Relaxed point defects in In4Sn3O12 (P-1)

Each is one defect in a periodic cell, named by the atoms that it adds and removes. Nearby atoms may have rearranged, and its site needn't be the most stable one. Unless it was free, the lattice is the bulk crystal's, which may come from another functional.

Cr in place of one In atom (CrIn23O72Sn18, charge -1, atomic moments summing to 1.9 μB), loosely relaxed in r2SCAN:
114
Lattice="-7.1883 6.1933 -0.009 2.0948 2.4185 -12.0969 -11.3367 -6.1997 -0.0059" pbc="T T T"
O -10.037 -2.875 -11.736
O -8.81 4.874 -11.652
O -7.816 -1.339 -11.647
O -11.016 3.342 -11.631
O -4.847 3.341 -11.635
O -2.647 4.859 -11.65
In -12.912 4.245 -11.475
In -6.74 4.234 -11.468
In -0.558 4.249 -11.478
Sn -5.729 7.504 -11.087
Sn -10.923 1.305 -10.974
Sn -4.738 1.32 -10.967
O -0.61 1.508 -10.86
O -13.002 1.55 -10.95
O -6.841 1.577 -10.927
O -10.592 -0.56 -10.166
O -4.43 -0.53 -10.163
O -5.482 5.683 -10.186
O -15.699 2.205 -9.894
In -9.763 4.434 -9.857
In -3.636 4.417 -9.854
In -8.773 -1.829 -9.842
O -3.394 2.224 -9.651
O -9.601 2.201 -9.645
O -6.41 -2.353 -9.43
O -7.439 3.857 -9.418
O -1.242 3.866 -9.437
Sn -13.865 1.822 -9.074
Sn -7.66 1.829 -9.038
Sn -1.422 1.876 -8.995
O -14.214 -0.161 -8.629
O -8.048 -0.173 -8.587
O -8.971 6.081 -8.585
O -11.951 1.339 -8.541
O -5.753 1.347 -8.535
In -11.637 -0.81 -8.268
In -5.482 -0.804 -8.263
O 0.49 1.478 -8.33
In -6.515 5.497 -8.277
O -10.777 4.217 -7.972
O -9.784 -2.144 -7.905
O -4.684 4.263 -7.932
O -14.756 2.094 -7.231
In -10.563 2.248 -7.232
In -4.432 2.294 -7.188
O -8.397 2.112 -7.122
O -2.272 2.155 -7.118
Cr -9.649 -3.914 -7.007
Sn -8.643 -0.788 -6.683
Sn -14.858 -0.591 -6.693
Sn -9.656 5.524 -6.678
O -6.641 -1.43 -6.584
O -12.832 -1.282 -6.571
O -10.447 0.138 -6.577
O -7.63 4.882 -6.569
O -4.308 0.178 -6.541
O -5.323 6.52 -6.487
O -12.113 2.212 -5.65
O -11.117 -3.93 -5.642
O -8.815 -2.621 -5.575
O -5.934 2.205 -5.567
Sn -13.981 2.958 -5.466
O -9.771 3.75 -5.537
O -3.623 3.827 -5.524
Sn -7.747 3.107 -5.448
Sn -1.616 3.129 -5.436
In -11.983 0.148 -4.957
O -8.007 0.175 -4.974
O -1.835 0.334 -4.99
O -14.174 0.437 -5.011
In -5.833 0.103 -4.928
In -6.856 6.368 -4.913
O -11.786 -1.791 -4.153
O -5.615 -1.846 -4.162
O -6.595 4.407 -4.163
In -10.944 3.203 -3.852
In -9.923 -2.994 -3.814
In -4.739 3.185 -3.835
O -4.496 1.026 -3.57
O -16.856 1.062 -3.552
O -10.643 1.073 -3.631
O -7.4 -3.627 -3.478
O -8.339 2.53 -3.54
O -2.25 2.575 -3.515
Sn -14.931 0.585 -3.053
Sn -8.754 0.567 -3.073
Sn -2.586 0.575 -3.063
O -15.142 -1.428 -2.683
O -9.003 -1.437 -2.664
O -9.979 4.746 -2.692
O -0.649 0.219 -2.481
O -12.986 0.21 -2.437
O -6.827 0.184 -2.418
In -7.634 4.185 -2.286
In -12.808 -1.997 -2.248
In -6.622 -2.014 -2.242
O -10.978 -3.239 -1.927
O -11.963 2.944 -1.926
O -5.775 2.933 -1.937
O -3.399 0.81 -1.159
O -15.744 0.863 -1.174
O -9.584 0.865 -1.19
Sn -10.65 -5.094 -1.145
Sn -11.669 1.102 -1.097
Sn -5.489 1.088 -1.113
In -15.846 -1.84 -0.641
In -9.682 -1.835 -0.615
In -3.493 -1.811 -0.621
O -6.404 5.257 -0.569
O -13.764 -2.463 -0.453
O -8.602 3.74 -0.487
O -7.594 -2.439 -0.439
O -11.568 -0.923 -0.439
O -5.382 -0.926 -0.434

Ag in place of one In atom (AgIn23O72Sn18, charge -2), loosely relaxed in r2SCAN:
114
Lattice="-7.1883 6.1933 -0.009 2.0948 2.4185 -12.0969 -11.3367 -6.1997 -0.0059" pbc="T T T"
O -4.875 3.348 -11.655
O -2.656 4.879 -11.665
O -10.019 -2.863 -11.642
O -7.767 -1.385 -11.628
O -11.01 3.352 -11.603
O -8.84 4.896 -11.631
In -12.905 4.222 -11.452
In -6.755 4.272 -11.484
In -0.559 4.257 -11.501
Sn -10.913 1.323 -11.008
Sn -4.768 1.31 -11.01
Sn -5.787 7.537 -10.992
O -6.852 1.547 -10.943
O -12.999 1.561 -10.922
O -0.701 1.57 -10.947
O -10.615 -0.52 -10.197
O -5.478 5.673 -10.201
O -4.435 -0.515 -10.147
In -8.786 -1.796 -9.88
In -9.788 4.418 -9.852
In -3.632 4.418 -9.881
O -15.744 2.204 -9.716
O -9.602 2.201 -9.65
O -3.425 2.213 -9.708
O -1.265 3.857 -9.461
O -6.395 -2.356 -9.394
O -7.438 3.848 -9.444
Sn -13.839 1.827 -9.051
Sn -7.664 1.832 -9.055
Sn -1.491 1.85 -9.051
O -14.229 -0.155 -8.649
O -8.031 -0.152 -8.602
O 0.449 1.383 -8.599
O -9.022 6.058 -8.596
O -11.938 1.345 -8.519
O -5.76 1.369 -8.531
In -11.659 -0.792 -8.299
In -5.475 -0.776 -8.264
In -6.515 5.429 -8.281
O -9.824 -1.995 -8.008
O -10.797 4.206 -7.96
O -4.659 4.215 -7.984
O -2.28 2.125 -7.154
In -10.589 2.255 -7.188
In -4.429 2.282 -7.177
In -9.597 -3.912 -7.144
O -14.587 2.038 -7.14
O -8.416 2.117 -7.14
Sn -14.832 -0.659 -6.706
Sn -8.645 -0.706 -6.679
Sn -9.66 5.511 -6.676
O -12.841 -1.323 -6.641
O -6.599 -1.316 -6.575
O -7.66 4.848 -6.592
O -10.472 0.171 -6.548
O -4.293 0.19 -6.536
O -5.332 6.373 -6.538
O -11.219 -4.074 -5.739
O -8.732 -2.457 -5.63
O -12.139 2.229 -5.596
O -5.959 2.226 -5.584
O -3.632 3.757 -5.553
O -9.804 3.723 -5.533
Sn -6.797 -3.122 -5.429
Sn -7.787 3.083 -5.43
Sn -1.604 3.104 -5.436
O -1.847 0.25 -4.961
O -14.225 0.304 -4.992
O -8.023 0.321 -4.989
In -12.035 0.149 -4.946
In -5.852 0.142 -4.92
In -6.85 6.37 -4.892
O -12.001 -1.756 -4.187
O -6.648 4.384 -4.167
O -5.634 -1.794 -4.14
Ag -9.943 -3.037 -3.792
In -10.981 3.184 -3.833
In -4.757 3.207 -3.837
O -10.684 1.047 -3.593
O -4.507 1.064 -3.601
O -14.457 2.489 -3.51
O -2.258 2.516 -3.529
O -8.416 2.56 -3.508
O -16.923 0.784 -3.352
Sn -2.622 0.557 -3.07
Sn -14.941 0.56 -3.046
Sn -8.768 0.58 -3.046
O -15.125 -1.476 -2.678
O -10.06 4.745 -2.686
O -8.874 -1.359 -2.525
O -6.794 0.267 -2.468
O -13.014 0.184 -2.376
O -0.745 0.164 -2.379
In -12.815 -2.044 -2.268
In -6.709 -1.995 -2.258
In -7.657 4.188 -2.256
O -12.002 2.952 -1.913
O -5.805 2.968 -1.93
O -11.108 -3.254 -1.73
Sn -10.621 -5.131 -1.207
O -3.435 0.86 -1.181
O -9.607 0.975 -1.191
O -15.696 0.791 -1.119
Sn -11.685 1.109 -1.107
Sn -5.51 1.116 -1.12
In -9.705 -1.907 -0.641
In -15.851 -1.792 -0.642
In -3.54 -1.824 -0.636
O -5.425 -0.909 -0.473
O -8.632 3.776 -0.461
O -6.415 5.272 -0.471
O -7.578 -2.491 -0.416
O -13.782 -2.427 -0.45
O -11.532 -0.877 -0.408

Ag in place of one In atom (AgIn23O72Sn18), loosely relaxed in r2SCAN:
114
Lattice="-7.1883 6.1933 -0.009 2.0948 2.4185 -12.0969 -11.3367 -6.1997 -0.0059" pbc="T T T"
O -10.025 -2.872 -11.714
O -7.806 -1.331 -11.675
O -4.856 3.341 -11.655
O -2.65 4.848 -11.672
O -8.81 4.871 -11.657
O -11.008 3.35 -11.61
In -12.908 4.247 -11.482
In -6.74 4.244 -11.484
In -0.56 4.243 -11.489
Sn -5.74 7.516 -11.059
Sn -10.922 1.31 -10.966
Sn -4.752 1.321 -11.009
O -12.999 1.577 -10.972
O -6.835 1.543 -10.923
O -0.643 1.51 -10.884
O -10.597 -0.559 -10.177
O -4.436 -0.512 -10.174
O -5.483 5.683 -10.194
In -8.763 -1.81 -9.898
O -15.687 2.213 -9.851
In -9.77 4.428 -9.867
In -3.645 4.425 -9.881
O -9.57 2.208 -9.666
O -3.446 2.232 -9.661
O -1.246 3.845 -9.455
O -6.41 -2.339 -9.428
O -7.431 3.849 -9.435
Sn -13.82 1.831 -9.086
Sn -7.655 1.825 -9.042
Sn -1.508 1.871 -9.034
O -14.146 -0.176 -8.712
O -8.052 -0.18 -8.596
O -11.876 1.364 -8.617
O -8.982 6.077 -8.586
O -5.769 1.361 -8.494
O 0.467 1.435 -8.531
In -11.695 -0.779 -8.306
In -5.475 -0.786 -8.269
In -6.518 5.44 -8.288
O -9.814 -2.076 -7.991
O -10.78 4.215 -7.979
O -4.652 4.306 -7.935
Ag -9.685 -3.9 -7.18
In -10.555 2.246 -7.223
In -4.433 2.328 -7.176
O -14.394 1.84 -7.114
O -8.389 2.098 -7.12
O -2.264 2.16 -7.122
Sn -8.635 -0.752 -6.69
Sn -14.811 -0.477 -6.731
Sn -9.672 5.513 -6.676
O -6.647 -1.443 -6.605
O -12.836 -1.26 -6.585
O -10.451 0.131 -6.589
O -4.315 0.186 -6.552
O -7.635 4.886 -6.57
O -5.375 6.526 -6.551
O -8.804 -2.632 -5.659
O -12.054 2.214 -5.594
O -5.938 2.211 -5.556
Sn -13.932 2.968 -5.468
O -9.766 3.732 -5.549
O -3.65 3.854 -5.543
O -11.271 -3.979 -5.361
Sn -7.75 3.108 -5.443
Sn -1.677 3.168 -5.403
O -8.001 0.166 -4.974
O -1.899 0.26 -4.963
In -5.827 0.11 -4.936
In -11.982 0.156 -4.944
O -14.171 0.35 -4.942
In -6.901 6.372 -4.871
O -5.602 -1.834 -4.17
O -6.613 4.408 -4.159
O -11.839 -1.752 -4.126
In -9.968 -3.025 -3.855
In -10.925 3.192 -3.843
In -4.736 3.198 -3.829
O -10.649 1.056 -3.592
O -7.405 -3.628 -3.522
O -16.851 1.03 -3.519
O -4.539 1.017 -3.531
O -8.352 2.517 -3.54
O -2.337 2.582 -3.49
Sn -8.763 0.549 -3.071
Sn -2.612 0.572 -3.058
Sn -14.933 0.578 -3.038
O -9.027 -1.464 -2.709
O -15.157 -1.43 -2.654
O -9.987 4.737 -2.682
O -0.671 0.214 -2.472
O -13.007 0.221 -2.39
O -6.853 0.164 -2.409
In -6.629 -2.028 -2.27
In -7.646 4.181 -2.278
In -12.83 -1.997 -2.234
O -10.996 -3.245 -1.934
O -11.97 2.939 -1.926
O -5.797 2.932 -1.941
Sn -10.645 -5.099 -1.168
O -9.584 0.831 -1.177
O -3.405 0.798 -1.154
O -15.741 0.87 -1.165
Sn -11.67 1.098 -1.093
Sn -5.494 1.085 -1.14
In -15.855 -1.843 -0.635
In -9.689 -1.832 -0.643
In -3.502 -1.817 -0.628
O -6.411 5.264 -0.551
O -7.598 -2.44 -0.466
O -8.607 3.745 -0.479
O -13.769 -2.465 -0.44
O -11.572 -0.926 -0.433
O -5.389 -0.923 -0.446

Ag in place of one In atom (AgIn23O72Sn18, charge +2), loosely relaxed in r2SCAN:
114
Lattice="-7.1883 6.1933 -0.009 2.0948 2.4185 -12.0969 -11.3367 -6.1997 -0.0059" pbc="T T T"
O -9.954 -2.827 -11.668
O -10.96 3.253 -11.711
O -8.839 4.912 -11.661
O -7.804 -1.268 -11.581
O -4.877 3.33 -11.588
O -2.644 4.843 -11.645
In -12.876 4.133 -11.467
In -0.567 4.182 -11.467
In -6.737 4.326 -11.493
O -6.897 1.489 -11.077
Sn -10.941 1.271 -10.977
O -13.022 1.581 -10.95
Sn -5.759 7.527 -11.001
Sn -4.77 1.328 -10.921
O -0.655 1.659 -10.944
O -4.471 -0.58 -10.266
O -10.633 -0.564 -10.168
O -5.458 5.678 -10.188
In -9.775 4.413 -9.885
In -8.815 -1.792 -9.815
In -3.604 4.426 -9.839
O -15.773 2.211 -9.686
O -9.598 2.193 -9.713
O -3.401 2.204 -9.649
O -6.454 -2.353 -9.458
O -7.41 3.804 -9.481
O -1.275 3.863 -9.41
Sn -7.706 1.821 -9.068
Sn -13.846 1.821 -9.043
Sn -1.467 1.846 -9.035
O -5.741 1.363 -8.744
O -8.022 -0.152 -8.607
O -14.196 -0.15 -8.573
O -11.923 1.366 -8.564
O -9.016 6.041 -8.64
O 0.433 1.356 -8.53
In -11.688 -0.784 -8.255
In -5.501 -0.805 -8.306
In -6.502 5.405 -8.286
O -10.819 4.214 -8.009
O -4.644 4.209 -7.959
O -9.811 -1.982 -7.93
In -9.578 -3.938 -7.174
In -10.613 2.281 -7.181
In -4.416 2.264 -7.235
O -14.596 2.13 -7.133
O -8.427 2.086 -7.145
O -2.23 2.071 -7.115
Sn -14.826 -0.697 -6.651
Sn -8.663 -0.654 -6.667
Sn -2.479 -0.638 -6.703
O -6.647 -1.312 -6.591
O -4.334 0.201 -6.618
O -7.66 4.878 -6.597
O -12.812 -1.349 -6.539
O -10.492 0.197 -6.53
O -5.308 6.375 -6.516
O -11.088 -3.966 -5.554
O -12.132 2.228 -5.564
O -5.972 2.236 -5.641
O -9.804 3.77 -5.571
O -8.766 -2.426 -5.517
Sn -7.786 3.116 -5.467
O -3.606 3.717 -5.52
Sn -6.762 -3.09 -5.429
Sn -1.596 3.06 -5.409
In -5.839 0.161 -4.954
O -14.189 0.307 -4.956
O -1.841 0.326 -4.986
In -12.007 0.135 -4.912
O -8.021 0.276 -4.943
In -6.849 6.349 -4.93
O -5.635 -1.782 -4.155
O -6.632 4.409 -4.153
O -11.752 -1.811 -4.109
In -10.945 3.213 -3.852
In -9.883 -2.993 -3.838
In -4.796 3.207 -3.84
O -4.482 1.085 -3.644
O -8.41 2.584 -3.553
O -7.453 -3.612 -3.494
O -16.895 1.045 -3.489
O -10.697 1.058 -3.531
O -2.154 2.546 -3.457
Sn -2.615 0.572 -3.069
Sn -14.944 0.576 -3.049
Sn -8.759 0.636 -3.041
O -15.171 -1.443 -2.669
O -10.007 4.755 -2.691
O -9.026 -1.376 -2.58
O -13.012 0.204 -2.398
O -6.83 0.211 -2.42
O -0.691 0.214 -2.402
In -12.82 -1.984 -2.252
In -7.667 4.183 -2.262
In -6.639 -1.989 -2.248
O -5.824 2.926 -1.918
O -12.011 2.971 -1.943
O -10.813 -3.216 -1.849
Sn -10.634 -5.17 -1.159
O -3.468 0.782 -1.17
O -9.557 1.028 -1.198
Sn -11.617 1.126 -1.169
O -15.757 0.851 -1.145
Sn -5.537 1.09 -1.073
Ag -9.688 -1.974 -0.603
In -15.852 -1.871 -0.634
In -3.533 -1.779 -0.629
O -7.735 -2.538 -0.497
O -11.479 -1.009 -0.522
O -8.626 3.814 -0.451
O -6.392 5.252 -0.469
O -13.748 -2.471 -0.448
O -5.495 -0.984 -0.432

Ag in place of one In atom (AgIn23O72Sn18, charge -1, atomic moments summing to 1 μB), loosely relaxed in r2SCAN:
114
Lattice="-7.1883 6.1933 -0.009 2.0948 2.4185 -12.0969 -11.3367 -6.1997 -0.0059" pbc="T T T"
O -10.028 -2.874 -11.689
O -7.811 -1.335 -11.659
O -4.855 3.329 -11.671
O -8.819 4.86 -11.654
O -2.649 4.85 -11.672
O -11.017 3.345 -11.615
In -12.918 4.232 -11.472
In -6.735 4.243 -11.485
In -0.565 4.235 -11.491
Sn -10.929 1.311 -10.968
Sn -4.75 1.317 -11.013
O -13.004 1.573 -10.957
O -0.701 1.571 -10.971
Sn -5.782 7.513 -10.987
O -6.835 1.555 -10.933
O -10.6 -0.548 -10.198
O -4.448 -0.52 -10.181
O -5.451 5.647 -10.217
In -8.765 -1.8 -9.869
O -15.668 2.22 -9.856
In -9.784 4.419 -9.862
In -3.618 4.415 -9.878
O -9.57 2.209 -9.676
O -3.423 2.217 -9.694
O -6.403 -2.347 -9.414
O -1.241 3.843 -9.448
O -7.428 3.857 -9.439
Sn -13.823 1.826 -9.058
Sn -1.488 1.842 -9.06
Sn -7.649 1.839 -9.043
O -14.162 -0.171 -8.687
O 0.453 1.342 -8.691
O -8.002 -0.151 -8.596
O -11.879 1.349 -8.602
O -9.05 6.062 -8.6
O -5.747 1.381 -8.52
In -11.652 -0.799 -8.294
In -5.488 -0.77 -8.275
In -6.481 5.421 -8.28
O -9.785 -1.989 -7.992
O -10.808 4.204 -7.972
O -4.621 4.254 -7.966
Ag -9.648 -3.938 -7.211
In -10.574 2.25 -7.206
In -4.407 2.31 -7.179
O -14.412 1.869 -7.083
O -8.402 2.124 -7.135
O -2.234 2.145 -7.138
Sn -8.641 -0.737 -6.685
Sn -14.813 -0.518 -6.715
Sn -9.673 5.508 -6.683
O -6.629 -1.399 -6.594
O -12.823 -1.271 -6.585
O -10.454 0.168 -6.552
O -7.659 4.867 -6.589
O -4.309 0.193 -6.55
O -5.367 6.388 -6.535
O -12.083 2.23 -5.572
O -5.941 2.229 -5.572
O -8.748 -2.486 -5.535
O -9.782 3.732 -5.542
O -3.629 3.814 -5.549
O -11.231 -3.978 -5.385
Sn -13.957 3.016 -5.446
Sn -7.765 3.1 -5.438
Sn -1.647 3.151 -5.418
O -8.001 0.265 -4.994
O -1.879 0.261 -4.971
In -5.837 0.127 -4.945
In -11.993 0.158 -4.944
O -14.171 0.308 -4.926
In -6.869 6.364 -4.904
O -5.615 -1.811 -4.152
O -6.628 4.407 -4.153
O -11.829 -1.756 -4.124
In -9.954 -3.018 -3.858
In -10.941 3.193 -3.843
In -4.742 3.202 -3.839
O -4.529 1.031 -3.564
O -10.664 1.054 -3.58
O -7.381 -3.649 -3.49
O -16.851 1.03 -3.516
O -8.375 2.54 -3.52
O -2.311 2.578 -3.499
Sn -8.766 0.561 -3.076
Sn -2.608 0.576 -3.07
Sn -14.936 0.57 -3.032
O -9.016 -1.452 -2.686
O -15.169 -1.438 -2.657
O -10.004 4.746 -2.687
O -0.678 0.214 -2.456
O -13.014 0.204 -2.374
O -6.851 0.183 -2.425
In -6.639 -2.018 -2.26
In -7.647 4.191 -2.256
In -12.827 -2.008 -2.238
O -10.987 -3.255 -1.928
O -11.975 2.932 -1.926
O -5.803 2.933 -1.945
O -15.752 0.846 -1.152
O -9.584 0.843 -1.179
O -3.415 0.84 -1.184
Sn -10.658 -5.113 -1.144
Sn -11.67 1.091 -1.093
Sn -5.497 1.09 -1.141
In -15.868 -1.834 -0.628
In -9.691 -1.841 -0.635
In -3.514 -1.833 -0.644
O -7.603 -2.454 -0.461
O -5.402 -0.931 -0.479
O -8.622 3.743 -0.467
O -6.431 5.254 -0.528
O -13.78 -2.459 -0.449
O -11.569 -0.928 -0.433

Ag in place of one In atom (AgIn23O72Sn18, charge +1, atomic moments summing to 0.9 μB), loosely relaxed in r2SCAN:
114
Lattice="-7.1883 6.1933 -0.009 2.0948 2.4185 -12.0969 -11.3367 -6.1997 -0.0059" pbc="T T T"
O -10.018 -2.865 -11.655
O -10.986 3.271 -11.693
O -8.844 4.891 -11.653
O -7.804 -1.435 -11.595
O -4.874 3.335 -11.596
O -2.651 4.862 -11.641
In -12.899 4.145 -11.464
In -0.578 4.211 -11.467
In -6.747 4.296 -11.488
Sn -10.938 1.284 -10.973
O -6.901 1.554 -11.017
Sn -5.779 7.519 -10.989
Sn -4.782 1.325 -10.932
O -13.02 1.572 -10.934
O -0.685 1.594 -10.925
O -10.626 -0.557 -10.17
O -4.468 -0.571 -10.245
O -5.469 5.669 -10.18
In -9.782 4.415 -9.869
In -8.808 -1.807 -9.818
In -3.615 4.426 -9.842
O -15.776 2.195 -9.673
O -9.604 2.2 -9.692
O -3.414 2.207 -9.652
O -7.424 3.823 -9.459
O -6.426 -2.363 -9.418
O -1.273 3.856 -9.416
Sn -13.845 1.82 -9.036
Sn -7.698 1.831 -9.048
Sn -1.48 1.84 -9.031
O -5.741 1.359 -8.691
O -14.203 -0.154 -8.578
O -8.027 -0.149 -8.605
O -9.033 6.042 -8.616
O -11.928 1.351 -8.544
O 0.425 1.355 -8.523
In -11.676 -0.793 -8.259
In -5.494 -0.802 -8.289
In -6.507 5.404 -8.274
O -10.817 4.21 -7.986
O -4.646 4.205 -7.953
O -9.808 -1.99 -7.931
In -9.578 -3.943 -7.169
In -10.611 2.274 -7.176
In -4.414 2.26 -7.22
O -14.596 2.109 -7.12
O -8.43 2.11 -7.141
O -2.232 2.085 -7.112
Sn -14.823 -0.697 -6.658
Sn -8.656 -0.663 -6.668
Sn -9.666 5.539 -6.69
O -12.809 -1.35 -6.55
O -6.644 -1.317 -6.58
O -4.325 0.194 -6.587
O -7.66 4.868 -6.579
O -10.485 0.189 -6.529
O -5.311 6.368 -6.513
O -11.091 -3.971 -5.556
O -12.132 2.23 -5.567
O -5.96 2.243 -5.624
O -8.763 -2.433 -5.52
O -3.601 3.721 -5.518
O -9.804 3.758 -5.548
Sn -6.762 -3.094 -5.423
Sn -7.786 3.096 -5.443
Sn -1.591 3.067 -5.407
O -14.181 0.288 -4.961
O -8.01 0.335 -4.985
O -1.838 0.317 -4.973
In -12.003 0.136 -4.917
In -5.836 0.164 -4.936
In -6.847 6.349 -4.914
O -11.755 -1.808 -4.122
O -5.639 -1.779 -4.142
O -6.63 4.407 -4.141
In -9.885 -2.989 -3.82
In -10.957 3.212 -3.835
In -4.79 3.208 -3.836
O -10.689 1.065 -3.555
O -4.469 1.088 -3.636
O -7.405 -3.642 -3.497
O -16.871 1.053 -3.513
O -2.145 2.544 -3.459
O -8.403 2.58 -3.527
Sn -14.932 0.564 -3.053
Sn -8.76 0.611 -3.06
Sn -2.602 0.576 -3.054
O -15.154 -1.455 -2.68
O -8.944 -1.398 -2.703
O -10.015 4.76 -2.677
O -12.996 0.186 -2.398
O -6.818 0.234 -2.43
O -0.673 0.218 -2.396
In -12.791 -2 -2.241
In -6.683 -1.983 -2.242
In -7.66 4.188 -2.245
O -5.813 2.941 -1.913
O -12.024 2.966 -1.93
O -10.843 -3.204 -1.844
O -15.737 0.798 -1.157
O -3.467 0.798 -1.162
O -9.568 1.003 -1.209
Sn -10.632 -5.14 -1.118
Sn -11.633 1.119 -1.15
Sn -5.534 1.099 -1.075
In -15.852 -1.838 -0.637
In -3.545 -1.797 -0.622
O -7.756 -2.493 -0.46
Ag -9.7 -1.889 -0.545
O -11.493 -0.977 -0.48
O -6.404 5.26 -0.452
O -13.753 -2.454 -0.445
O -5.494 -0.978 -0.437
O -8.633 3.793 -0.447

Cu in place of one In atom (CuIn23O72Sn18, charge -2, atomic moments summing to 1.8 μB), loosely relaxed in r2SCAN:
114
Lattice="-7.1883 6.1933 -0.009 2.0948 2.4185 -12.0969 -11.3367 -6.1997 -0.0059" pbc="T T T"
O -10.04 -2.87 -11.677
O -4.863 3.331 -11.658
O -8.824 4.867 -11.651
O -2.663 4.86 -11.656
O -7.819 -1.344 -11.638
O -11.021 3.339 -11.625
In -12.92 4.227 -11.464
In -6.744 4.245 -11.484
In -0.579 4.233 -11.476
Sn -10.928 1.296 -10.969
Sn -4.752 1.315 -10.99
O -0.701 1.58 -10.95
Sn -5.786 7.518 -10.986
O -6.846 1.547 -10.925
O -12.997 1.564 -10.934
O -10.596 -0.565 -10.164
O -4.435 -0.526 -10.167
O -5.477 5.653 -10.206
O -15.654 2.21 -9.886
In -9.777 4.418 -9.857
In -3.636 4.422 -9.859
In -8.77 -1.827 -9.831
O -9.597 2.199 -9.661
O -3.425 2.222 -9.667
O -6.396 -2.347 -9.406
O -7.443 3.851 -9.439
O -1.268 3.866 -9.434
Sn -13.838 1.828 -9.039
Sn -7.665 1.827 -9.037
Sn -1.469 1.861 -9.038
O -14.221 -0.154 -8.651
O -8.054 -0.165 -8.575
O 0.481 1.432 -8.619
O -9.007 6.067 -8.595
O -11.922 1.319 -8.54
O -5.761 1.36 -8.519
In -11.609 -0.842 -8.261
In -5.476 -0.783 -8.262
In -6.519 5.468 -8.292
O -10.792 4.207 -7.965
O -9.754 -2.162 -7.919
O -4.672 4.255 -7.948
Cu -9.623 -4.005 -7.251
In -10.573 2.242 -7.208
In -4.419 2.306 -7.18
O -14.603 2.011 -7.126
O -2.25 2.146 -7.133
O -8.411 2.157 -7.141
Sn -8.645 -0.793 -6.665
Sn -14.854 -0.552 -6.708
Sn -9.662 5.516 -6.676
O -6.616 -1.386 -6.579
O -12.833 -1.273 -6.582
O -10.447 0.134 -6.564
O -7.643 4.879 -6.579
O -5.36 6.508 -6.603
O -4.3 0.194 -6.544
O -12.106 2.217 -5.602
O -5.939 2.234 -5.572
O -11.152 -3.935 -5.532
O -8.723 -2.451 -5.452
O -9.783 3.742 -5.532
O -3.626 3.818 -5.541
Sn -13.973 3.013 -5.441
Sn -7.763 3.101 -5.432
Sn -1.617 3.139 -5.433
O -14.189 0.341 -4.961
O -8.006 0.302 -5.006
O -1.847 0.295 -4.975
In -6.844 6.391 -4.96
In -12.003 0.15 -4.95
In -5.841 0.127 -4.939
O -6.618 4.43 -4.16
O -11.813 -1.765 -4.13
O -5.616 -1.816 -4.147
In -9.957 -3.015 -3.858
In -10.947 3.2 -3.842
In -4.748 3.206 -3.838
O -16.848 1.038 -3.554
O -4.509 1.044 -3.586
O -10.661 1.061 -3.606
O -14.544 2.533 -3.475
O -8.374 2.555 -3.508
O -2.271 2.58 -3.51
Sn -8.763 0.566 -3.08
Sn -2.599 0.584 -3.069
Sn -14.939 0.571 -3.036
O -15.159 -1.439 -2.656
O -9.007 -1.446 -2.669
O -10.008 4.759 -2.686
O -13.004 0.198 -2.4
O -6.84 0.19 -2.433
O -0.677 0.225 -2.437
In -7.642 4.208 -2.257
In -12.819 -2.01 -2.236
In -6.641 -2.015 -2.248
O -10.977 -3.254 -1.925
O -11.972 2.937 -1.925
O -5.8 2.941 -1.941
O -15.759 0.843 -1.156
O -9.59 0.858 -1.187
O -3.422 0.859 -1.185
Sn -10.668 -5.107 -1.118
Sn -11.676 1.091 -1.095
Sn -5.505 1.097 -1.127
In -15.869 -1.827 -0.619
In -9.689 -1.85 -0.627
In -3.517 -1.829 -0.637
O -5.404 -0.927 -0.463
O -8.627 3.752 -0.466
O -6.433 5.255 -0.523
O -13.777 -2.465 -0.44
O -7.602 -2.459 -0.444
O -11.569 -0.933 -0.433
